Relaxed structures from a DFT study of TiCl2 adsorbed on Si-terminated C54-TiSi2(111) precovered with 13.2 Si per nm²

They can include metastable forms and reference structures, such as a clean host or a free molecule. Learned potentials proposed many of the starting structures, and made any amorphous part.

A slab (Cl2Si66Ti25), relaxed in rev-vdW-DF2 with the first 30 atoms held:
93
Lattice="11.8869 0 0 -3.2621 11.4608 0 0 0 25" pbc="T T F"
Si 0.07 2.651 6
Si 6.014 2.651 6
Si 2.945 6.471 6
Si 8.889 6.471 6
Si -0.123 10.292 6
Si 5.82 10.292 6
Si 3.042 1.896 6.934
Si 8.986 1.896 6.934
Si -0.026 5.716 6.934
Si 5.917 5.716 6.934
Si 2.849 9.536 6.934
Si 8.792 9.536 6.934
Ti 5.072 0.384 7.256
Ti 11.016 0.384 7.256
Ti 2.004 4.204 7.256
Ti 7.947 4.204 7.256
Ti -1.065 8.024 7.256
Ti 4.879 8.024 7.256
Ti -0.968 3.448 8.19
Ti 4.975 3.448 8.19
Ti 1.907 7.269 8.19
Ti 7.85 7.269 8.19
Ti -1.162 11.089 8.19
Ti 4.782 11.089 8.19
Si 1.062 1.936 8.512
Si 7.005 1.936 8.512
Si 3.937 5.757 8.512
Si 9.88 5.757 8.512
Si 0.868 9.577 8.512
Si 6.812 9.577 8.512
Si 4.016 1.186 9.433
Si 9.957 1.189 9.409
Si 0.932 5.015 9.416
Si 6.883 5.022 9.428
Si -2.135 8.842 9.43
Si 3.819 8.825 9.441
Si 2.908 3.445 9.699
Si 8.84 3.443 9.672
Si -0.169 7.269 9.687
Si 5.783 7.265 9.717
Si 2.722 11.065 9.721
Si 8.658 11.089 9.702
Si -0.028 2.665 10.631
Si 5.922 2.668 10.641
Si 2.838 6.456 10.646
Si 8.794 6.505 10.653
Si -0.19 10.31 10.664
Si 5.711 10.27 10.709
Ti 7.951 1.133 10.934
Ti 2.021 1.164 11.022
Ti -1.073 4.964 10.985
Ti 4.889 4.953 11.022
Ti 1.832 8.764 11.028
Ti 7.783 8.814 11.056
Ti 1.857 4.211 11.93
Ti 7.848 4.268 11.902
Ti -1.19 8.065 11.91
Ti 4.99 0.39 11.96
Ti 10.916 0.417 11.951
Ti 4.717 7.997 11.982
Si 3.913 2.749 12.143
Si 9.812 2.709 12.085
Si 0.813 6.527 12.125
Si -2.185 10.444 12.136
Si 6.786 6.594 12.174
Si 3.716 10.357 12.312
Si 6.949 2 13.056
Si 9.833 5.864 13.145
Si 1.006 2.062 13.193
Si 3.861 5.727 13.202
Si 6.826 9.748 13.226
Si 0.953 9.64 13.257
Si 8.787 0.538 13.416
Si 2.913 0.347 13.46
Si 5.89 4.151 13.465
Si -0.293 4.293 13.496
Si 8.646 8.055 13.525
Si 2.612 7.976 13.569
Si -1.229 9.504 14.226
Si 4.812 1.854 14.322
Si 10.574 2.062 14.343
Si 7.74 5.736 14.35
Si 1.536 5.756 14.356
Si 2.786 3.653 14.502
Si 5.552 7.054 14.549
Si 4.819 9.365 14.495
Si 8.614 11.457 14.481
Ti 6.709 0.193 15.041
Si 1.981 1.379 15.415
Si 4.783 4.843 15.444
Si 8.713 9.306 15.665
Cl 1.851 10.516 16.228
Cl 7.776 1.351 16.614

A slab (Cl2Si66Ti25), relaxed in rev-vdW-DF2 with the first 30 atoms held:
93
Lattice="11.8869 0 0 -3.2621 11.4608 0 0 0 25" pbc="T T F"
Si 0.07 2.651 6
Si 6.014 2.651 6
Si 2.945 6.471 6
Si 8.889 6.471 6
Si -0.123 10.292 6
Si 5.82 10.292 6
Si 3.042 1.896 6.934
Si 8.986 1.896 6.934
Si -0.026 5.716 6.934
Si 5.917 5.716 6.934
Si 2.849 9.536 6.934
Si 8.792 9.536 6.934
Ti 5.072 0.384 7.256
Ti 11.016 0.384 7.256
Ti 2.004 4.204 7.256
Ti 7.947 4.204 7.256
Ti -1.065 8.024 7.256
Ti 4.879 8.024 7.256
Ti -0.968 3.448 8.19
Ti 4.975 3.448 8.19
Ti 1.907 7.269 8.19
Ti 7.85 7.269 8.19
Ti -1.162 11.089 8.19
Ti 4.782 11.089 8.19
Si 1.062 1.936 8.512
Si 7.005 1.936 8.512
Si 3.937 5.757 8.512
Si 9.88 5.757 8.512
Si 0.868 9.577 8.512
Si 6.812 9.577 8.512
Si 3.999 1.198 9.438
Si 9.953 1.184 9.42
Si 0.941 5.012 9.418
Si 6.884 5.011 9.431
Si -2.134 8.837 9.435
Si 3.821 8.833 9.421
Si 8.848 3.428 9.684
Si 2.918 3.45 9.725
Si -0.169 7.259 9.676
Si 5.793 7.264 9.714
Si 2.7 11.079 9.693
Si 8.665 11.09 9.723
Si -0.032 2.648 10.643
Si 2.853 6.47 10.648
Si 8.786 6.488 10.644
Si 5.911 2.67 10.658
Si -0.213 10.316 10.663
Si 5.717 10.286 10.658
Ti 7.941 1.124 10.969
Ti -1.069 4.947 10.962
Ti 4.903 4.984 11.029
Ti 1.814 8.763 10.959
Ti 7.765 8.796 11.034
Ti 2.031 1.166 11.073
Ti 4.946 0.44 11.941
Ti 7.857 4.232 11.901
Ti 4.753 8.044 11.944
Ti -1.169 8.068 11.922
Ti 10.9 0.386 11.99
Ti 1.884 4.237 11.959
Si 9.828 2.684 12.142
Si 0.812 6.529 12.102
Si 3.669 10.343 12.139
Si 3.937 2.814 12.246
Si 6.799 6.59 12.21
Si -2.211 10.416 12.188
Si 6.955 1.968 13.125
Si 9.81 5.779 13.092
Si 0.901 9.647 13.125
Si 0.908 2.104 13.162
Si 3.921 5.876 13.211
Si 6.757 9.662 13.248
Si 8.742 0.465 13.503
Si 5.887 4.186 13.475
Si -0.246 4.341 13.502
Si 8.702 7.962 13.472
Si 2.612 8.071 13.491
Si 2.935 0.372 13.581
Si -1.194 9.347 14.235
Si 1.542 5.847 14.347
Si 4.466 9.607 14.345
Si 4.915 1.871 14.368
Si 10.596 1.932 14.406
Si 7.8 5.651 14.361
Si 5.717 7.464 14.542
Si 8.506 11.194 14.532
Si 2.928 3.866 14.573
Si 1.865 1.778 15.304
Si 4.907 5.15 15.421
Si 7.678 8.856 15.433
Ti -1.294 10.936 16.235
Cl 0.895 10.79 16.678
Cl -2.484 10.81 18.097

A slab (Cl2Si66Ti25), relaxed in rev-vdW-DF2 with the first 30 atoms held:
93
Lattice="11.8869 0 0 -3.2621 11.4608 0 0 0 25" pbc="T T F"
Si 0.07 2.651 6
Si 6.014 2.651 6
Si 2.945 6.471 6
Si 8.889 6.471 6
Si -0.123 10.292 6
Si 5.82 10.292 6
Si 3.042 1.896 6.934
Si 8.986 1.896 6.934
Si -0.026 5.716 6.934
Si 5.917 5.716 6.934
Si 2.849 9.536 6.934
Si 8.792 9.536 6.934
Ti 5.072 0.384 7.256
Ti 11.016 0.384 7.256
Ti 2.004 4.204 7.256
Ti 7.947 4.204 7.256
Ti -1.065 8.024 7.256
Ti 4.879 8.024 7.256
Ti -0.968 3.448 8.19
Ti 4.975 3.448 8.19
Ti 1.907 7.269 8.19
Ti 7.85 7.269 8.19
Ti -1.162 11.089 8.19
Ti 4.782 11.089 8.19
Si 1.062 1.936 8.512
Si 7.005 1.936 8.512
Si 3.937 5.757 8.512
Si 9.88 5.757 8.512
Si 0.868 9.577 8.512
Si 6.812 9.577 8.512
Si 4.002 1.204 9.42
Si 9.945 1.195 9.427
Si 0.925 5.006 9.429
Si 6.871 5.024 9.439
Si 3.824 8.831 9.416
Si -2.142 8.852 9.412
Si -0.186 7.27 9.643
Si 8.843 3.443 9.69
Si 2.915 3.46 9.734
Si 5.792 7.282 9.738
Si 2.706 11.078 9.661
Si 8.656 11.099 9.714
Si 5.928 2.677 10.648
Si 8.803 6.499 10.648
Si -0.227 10.312 10.622
Si -0.046 2.639 10.657
Si 2.893 6.471 10.661
Si 5.728 10.29 10.654
Ti 7.934 1.126 10.999
Ti 2.019 1.156 11.023
Ti -1.069 4.942 11.025
Ti 1.82 8.767 10.961
Ti 7.79 8.811 11.032
Ti 4.912 4.983 11.093
Ti 4.981 0.399 11.884
Ti 7.842 4.267 11.918
Ti -1.168 8.071 11.874
Ti 10.867 0.404 11.96
Ti 1.89 4.192 12.03
Si 0.805 6.543 11.966
Ti 4.757 8.022 12.027
Si 9.803 2.7 12.148
Si 3.706 10.338 12.086
Si 3.94 2.722 12.184
Si 6.819 6.616 12.216
Si -2.215 10.441 12.191
Si 0.735 9.64 13.034
Si 6.957 2.031 13.142
Si 0.988 1.989 13.238
Si 9.864 5.838 13.167
Si 6.781 9.664 13.221
Si 3.855 5.764 13.303
Si 2.971 0.321 13.41
Si 2.475 8.133 13.424
Si 8.791 8.061 13.443
Si 8.708 0.468 13.56
Si -0.271 4.233 13.578
Si 5.923 4.234 13.553
Si 1.533 5.832 14.101
Si 4.916 1.618 14.312
Si 4.488 9.671 14.282
Si 10.554 1.949 14.37
Si 7.818 5.689 14.398
Si -1.227 9.493 14.377
Si 8.582 11.32 14.506
Si 3.131 3.272 14.555
Si 6.049 7.568 14.578
Si 2.001 1.158 15.401
Ti 3.739 7.421 15.436
Si 7.898 9.012 15.445
Si 4.738 4.928 15.48
Cl 1.669 5.928 16.264
Cl 3.809 8.224 17.529
